Relaxed structures: Fd-3m YIr2(110) on P-4m2 Ga2AsP(112) [zincblende (110)]

1 cell of YIr2(110) on 1 of Ga2AsP(112), with [1-10] along [1-10]; the film is strained by +4.4% and +4.1% in the plane and −3.5% along its normal. The learned potential PET-MAD placed the film on the substrate, for up to three pairs of terminations. DFT then relaxed up to 6 Å on each side of the interface, with the rest of the substrate held and the rest of the film rigid, and the same atoms of each slab alone.

The interface (12 As, 24 Ga, 20 Ir, 12 P and 10 Y atoms), relaxed in r2SCAN+rVV10:
78
Lattice="5.5327 0 0 0 7.8446 0 0 0 48" pbc="T T F"
As 2.957 5.832 6.743
P 2.917 1.844 6.864
Ga 1.821 3.817 7.418
Ga 1.735 7.78 7.455
Ga 4.163 1.84 8.884
Ga 4.126 5.849 8.92
As 5.525 3.853 8.974
P 5.53 7.756 9.013
As 2.796 1.891 10.928
P 2.787 5.8 10.92
Ga 1.411 7.736 10.934
Ga 1.387 3.877 10.979
Ga 4.15 1.915 12.933
P 0 3.842 12.899
Ga 4.15 5.769 12.864
As 0 7.764 12.899
Ga 1.383 3.817 14.825
P 2.766 1.891 14.86
As 2.766 5.813 14.86
Ga 1.383 7.809 14.894
Ga 4.15 1.866 16.787
As 0 3.862 16.821
P 0 7.784 16.821
Ga 4.15 5.858 16.855
Ga 1.383 7.76 18.748
As 2.766 1.911 18.782
Ga 1.383 3.907 18.817
P 2.766 5.833 18.782
P 0 3.882 20.743
Ga 4.15 5.809 20.709
As 0 7.804 20.743
Ga 4.15 1.956 20.778
Ga 1.383 0.004 22.739
P 2.766 1.931 22.704
Ga 1.383 3.858 22.67
As 2.766 5.853 22.704
Ga 4.165 1.912 24.623
P 5.462 7.792 24.589
As 0.057 3.873 24.74
Ga 4.156 5.834 24.684
Ga 1.325 7.828 26.435
As 2.788 1.894 26.619
P 2.764 5.908 26.576
Ga 1.459 3.962 26.779
As 0.368 0.362 28.69
Ga 3.439 0.844 28.738
Ga 3.932 5.803 28.67
P 0.206 4.288 28.789
Ir 4.902 2.502 29.916
Ir 2.077 6.898 29.912
Ir 0.732 4.703 31.012
Y 1.975 1.863 31.107
Ir 3.449 4.739 31.159
Y 4.728 7.51 31.235
Ir 4.75 2.78 32.468
Ir 1.94 6.542 32.484
Ir 0.654 0.762 33.694
Ir 3.387 0.774 33.7
Y 2.011 3.721 33.724
Y 4.775 5.557 33.729
Ir 4.786 2.692 34.995
Ir 2.025 6.62 34.994
Y 2.02 1.685 36.277
Ir 3.398 4.649 36.275
Ir 0.642 4.657 36.275
Y 4.788 7.619 36.276
Ir 4.793 2.663 37.618
Ir 2.023 6.646 37.618
Y 2.027 3.733 38.734
Y 4.793 5.575 38.732
Ir 0.64 0.732 38.856
Ir 3.409 0.731 38.854
Ir 4.793 2.62 40.257
Ir 2.025 6.691 40.257
Ir 0.647 4.651 41.092
Ir 3.411 4.658 41.093
Y 2.031 1.85 41.261
Y 4.798 7.466 41.261

The slab of P-4m2 Ga2AsP(112) [zincblende (110)] alone (12 As, 24 Ga and 12 P atoms), relaxed in r2SCAN+rVV10:
48
Lattice="5.5327 0 0 0 7.8446 0 0 0 35.84" pbc="T T F"
As 2.957 5.832 6.863
P 2.917 1.844 6.984
Ga 1.821 3.817 7.539
Ga 1.735 7.78 7.575
Ga 4.163 1.84 9.004
Ga 4.126 5.849 9.04
As 5.525 3.853 9.094
P 5.53 7.756 9.133
As 2.796 1.891 11.048
P 2.787 5.8 11.04
Ga 1.387 3.877 11.099
Ga 1.411 7.736 11.054
P 0 3.842 13.019
Ga 4.15 5.769 12.984
As 0 7.764 13.019
Ga 4.15 1.915 13.053
Ga 1.383 3.817 14.946
P 2.766 1.891 14.98
As 2.766 5.813 14.98
Ga 1.383 7.809 15.014
Ga 4.15 1.866 16.907
As 0 3.862 16.941
P 0 7.784 16.941
Ga 4.15 5.858 16.975
As 2.766 1.911 18.902
Ga 1.383 3.907 18.936
P 2.766 5.833 18.902
Ga 1.383 7.76 18.868
Ga 4.15 5.809 20.829
Ga 4.15 1.956 20.898
P 0 3.882 20.863
As 0 7.804 20.863
P 2.766 1.931 22.824
Ga 1.383 3.858 22.79
As 2.766 5.853 22.824
Ga 1.383 0.004 22.859
Ga 4.151 1.895 24.741
As 0.026 3.883 24.806
Ga 4.174 5.884 24.792
P 0.015 7.819 24.805
P 2.757 5.864 26.713
As 2.76 1.918 26.755
Ga 1.349 7.77 26.801
Ga 1.393 3.934 26.852
Ga 4.6 1.949 28.301
Ga 4.495 5.834 28.262
P 0.144 3.928 28.87
As 0.195 7.774 28.986

The strained slab of Fd-3m YIr2(110) alone (20 Ir and 10 Y atoms), relaxed in r2SCAN+rVV10:
30
Lattice="5.5327 0 0 0 7.8446 0 0 0 25.6" pbc="T T F"
Ir 4.799 2.647 7.183
Ir 2.048 6.678 7.191
Y 2.024 1.795 8.08
Y 4.79 7.512 8.087
Ir 0.629 4.644 8.432
Ir 3.399 4.655 8.427
Ir 4.774 2.627 9.641
Ir 2.004 6.659 9.648
Ir 0.63 0.728 10.872
Ir 3.39 0.734 10.872
Y 2.009 3.685 10.851
Y 4.774 5.607 10.853
Ir 4.775 2.685 12.185
Ir 2.014 6.613 12.183
Y 2.009 1.679 13.466
Ir 3.387 4.642 13.465
Ir 0.631 4.65 13.464
Y 4.777 7.612 13.465
Ir 4.782 2.657 14.807
Ir 2.012 6.639 14.808
Y 2.016 3.726 15.923
Y 4.782 5.569 15.921
Ir 0.629 0.725 16.045
Ir 3.398 0.724 16.044
Ir 4.782 2.614 17.446
Ir 2.014 6.684 17.446
Ir 0.636 4.645 18.281
Ir 3.4 4.651 18.282
Y 4.787 7.459 18.45
Y 2.02 1.843 18.45

The interface (12 As, 24 Ga, 20 Ir, 12 P and 10 Y atoms), relaxed in r2SCAN+rVV10:
78
Lattice="5.5327 0 0 0 7.8446 0 0 0 50.4" pbc="T T F"
As 2.957 5.832 7.521
P 2.917 1.844 7.642
Ga 1.821 3.817 8.197
Ga 1.735 7.78 8.233
Ga 4.163 1.84 9.662
Ga 4.126 5.849 9.698
As 5.525 3.853 9.752
P 5.53 7.756 9.791
As 2.796 1.891 11.706
P 2.787 5.8 11.698
Ga 1.411 7.736 11.712
Ga 1.387 3.877 11.757
Ga 4.15 5.769 13.642
Ga 4.15 1.915 13.711
P 0 3.842 13.677
As 0 7.764 13.677
P 2.766 1.891 15.638
Ga 1.383 3.817 15.603
As 2.766 5.813 15.638
Ga 1.383 7.809 15.672
Ga 4.15 1.866 17.564
As 0 3.862 17.599
Ga 4.15 5.858 17.633
P 0 7.784 17.599
Ga 1.383 7.76 19.526
As 2.766 1.911 19.56
Ga 1.383 3.907 19.594
P 2.766 5.833 19.56
P 0 3.882 21.521
Ga 4.15 5.809 21.487
As 0 7.804 21.521
Ga 4.15 1.956 21.555
Ga 1.383 3.858 23.448
Ga 1.383 0.004 23.517
P 2.766 1.931 23.482
As 2.766 5.853 23.482
P 5.507 0 25.396
Ga 4.103 1.907 25.464
As 0.003 3.858 25.452
Ga 4.191 5.877 25.452
Ga 1.418 7.841 27.25
P 2.689 5.85 27.282
Ga 1.418 3.878 27.427
As 2.859 1.921 27.609
As 0.002 7.732 29.204
P 5.528 3.932 29.333
Ga 3.916 5.661 29.268
Ga 4.195 2.097 29.888
Ir 1.837 6.569 30.337
Y 1.563 1.557 31.389
Ir 0.512 4.433 31.534
Ir 3.206 4.531 31.595
Y 4.362 7.346 31.703
Ir 4.403 2.409 32.599
Ir 1.67 6.322 32.852
Ir 0.33 0.539 34.036
Y 1.713 3.441 34.049
Ir 3.009 0.571 34.059
Y 4.486 5.272 34.084
Ir 4.475 2.464 35.275
Ir 1.676 6.412 35.331
Y 1.691 1.453 36.587
Ir 0.301 4.423 36.586
Ir 3.078 4.415 36.586
Y 4.456 7.386 36.587
Ir 4.455 2.454 37.931
Ir 1.708 6.379 37.865
Y 1.691 3.443 39.11
Y 4.458 5.36 39.108
Ir 0.268 0.477 39.182
Ir 3.122 0.476 39.187
Ir 1.675 6.469 40.408
Ir 4.464 2.413 40.61
Ir 0.342 4.405 41.501
Ir 3.061 4.406 41.499
Y 1.703 1.449 41.684
Y 4.462 7.055 41.882
Ir 1.74 6.354 42.877

The strained slab of Fd-3m YIr2(110) alone (20 Ir and 10 Y atoms), relaxed in r2SCAN+rVV10:
30
Lattice="5.5327 0 0 0 7.8446 0 0 0 25.6" pbc="T T F"
Ir 1.518 6.556 6.596
Y 4.413 7.105 7.517
Y 1.605 1.431 7.723
Ir 3.03 4.436 7.874
Ir 0.298 4.465 7.902
Ir 4.413 2.47 8.87
Ir 1.775 6.392 9.067
Ir 0.262 0.524 10.219
Ir 3.077 0.514 10.205
Y 1.672 3.478 10.259
Y 4.433 5.382 10.272
Ir 4.447 2.487 11.491
Ir 1.549 6.433 11.544
Y 1.661 1.48 12.794
Ir 0.271 4.45 12.793
Ir 3.048 4.442 12.793
Y 4.426 7.414 12.795
Ir 4.425 2.481 14.139
Ir 1.678 6.407 14.072
Y 1.66 3.47 15.317
Y 4.428 5.387 15.315
Ir 0.238 0.504 15.39
Ir 3.092 0.503 15.394
Ir 1.645 6.497 16.616
Ir 4.434 2.441 16.817
Ir 0.311 4.433 17.708
Ir 3.031 4.433 17.706
Y 1.672 1.477 17.891
Y 4.431 7.082 18.09
Ir 1.71 6.381 19.084

The interface (12 As, 24 Ga, 20 Ir, 12 P and 10 Y atoms), relaxed in r2SCAN+rVV10:
78
Lattice="5.5327 0 0 0 7.8446 0 0 0 50.4" pbc="T T F"
As 2.957 5.832 7.693
P 2.917 1.844 7.814
Ga 1.821 3.817 8.369
Ga 1.735 7.78 8.405
Ga 4.163 1.84 9.834
As 5.525 3.853 9.924
Ga 4.126 5.849 9.87
P 5.53 7.756 9.963
As 2.796 1.891 11.878
Ga 1.387 3.877 11.93
P 2.787 5.8 11.87
Ga 1.411 7.736 11.884
P 0 3.842 13.849
Ga 4.15 5.769 13.815
As 0 7.764 13.849
Ga 4.15 1.915 13.883
P 2.766 1.891 15.81
Ga 1.383 3.817 15.776
As 2.766 5.813 15.81
Ga 1.383 7.809 15.845
Ga 4.15 1.866 17.737
As 0 3.862 17.771
Ga 4.15 5.858 17.806
P 0 7.784 17.771
As 2.766 1.911 19.732
P 2.766 5.833 19.732
Ga 1.383 7.76 19.698
Ga 1.383 3.907 19.767
Ga 4.15 1.956 21.728
P 0 3.882 21.694
Ga 4.15 5.809 21.659
As 0 7.804 21.694
Ga 1.383 3.858 23.62
Ga 1.383 0.004 23.689
P 2.766 1.931 23.655
As 2.766 5.853 23.655
Ga 4.147 1.881 25.61
As 5.508 3.884 25.59
Ga 4.173 5.903 25.605
P 0.018 7.82 25.64
Ga 1.399 3.892 27.531
P 2.745 5.844 27.469
Ga 1.359 7.78 27.615
As 2.798 1.911 27.667
Ga 4.306 5.499 29.146
P 0.165 3.654 29.574
As 0.2 7.362 29.751
Ga 3.253 2.572 30.008
Ir 1.587 4.297 31.3
Y 2.998 7.282 31.31
Ir 4.244 4.486 31.438
Y 0.258 1.604 31.483
Ir 0.359 6.396 32.417
Ir 3.009 2.283 32.456
Ir 1.687 0.429 33.847
Ir 4.46 0.445 33.84
Y 0.306 3.518 33.901
Y 3.09 5.352 33.906
Ir 3.093 2.409 35.05
Ir 0.282 6.304 35.029
Y 0.305 1.402 36.379
Ir 1.683 4.366 36.377
Ir 4.459 4.374 36.377
Y 3.072 7.336 36.378
Ir 3.076 2.414 37.659
Ir 0.304 6.331 37.66
Ir 1.699 0.449 39
Ir 4.452 0.444 39.001
Y 0.305 3.408 38.994
Y 3.073 5.326 38.994
Ir 3.067 2.338 40.246
Ir 0.312 6.417 40.246
Ir 1.693 4.369 41.468
Ir 4.473 4.372 41.464
Y 0.312 1.533 41.757
Y 3.079 7.203 41.761
Ir 3.098 2.367 42.698
Ir 0.325 6.388 42.697

The strained slab of Fd-3m YIr2(110) alone (20 Ir and 10 Y atoms), relaxed in r2SCAN+rVV10:
30
Lattice="5.5327 0 0 0 7.8446 0 0 0 25.6" pbc="T T F"
Y 0.297 1.548 7.179
Y 3.062 7.157 7.18
Ir 1.679 4.354 7.302
Ir 4.446 4.353 7.301
Ir 3.062 2.34 8.204
Ir 0.295 6.367 8.205
Ir 1.678 0.431 9.559
Ir 4.444 0.43 9.559
Y 0.293 3.453 9.664
Y 3.06 5.249 9.666
Ir 3.06 2.388 10.801
Ir 0.297 6.32 10.801
Y 0.292 1.383 12.132
Ir 1.67 4.347 12.13
Ir 4.447 4.355 12.13
Y 3.059 7.316 12.131
Ir 3.063 2.395 13.412
Ir 0.291 6.311 13.413
Y 0.292 3.388 14.747
Y 3.06 5.307 14.747
Ir 1.687 0.43 14.753
Ir 4.439 0.424 14.754
Ir 3.054 2.318 15.999
Ir 0.299 6.398 15.999
Ir 1.68 4.349 17.221
Ir 4.461 4.352 17.217
Y 0.299 1.514 17.51
Y 3.066 7.184 17.514
Ir 0.313 6.369 18.45
Ir 3.085 2.348 18.451
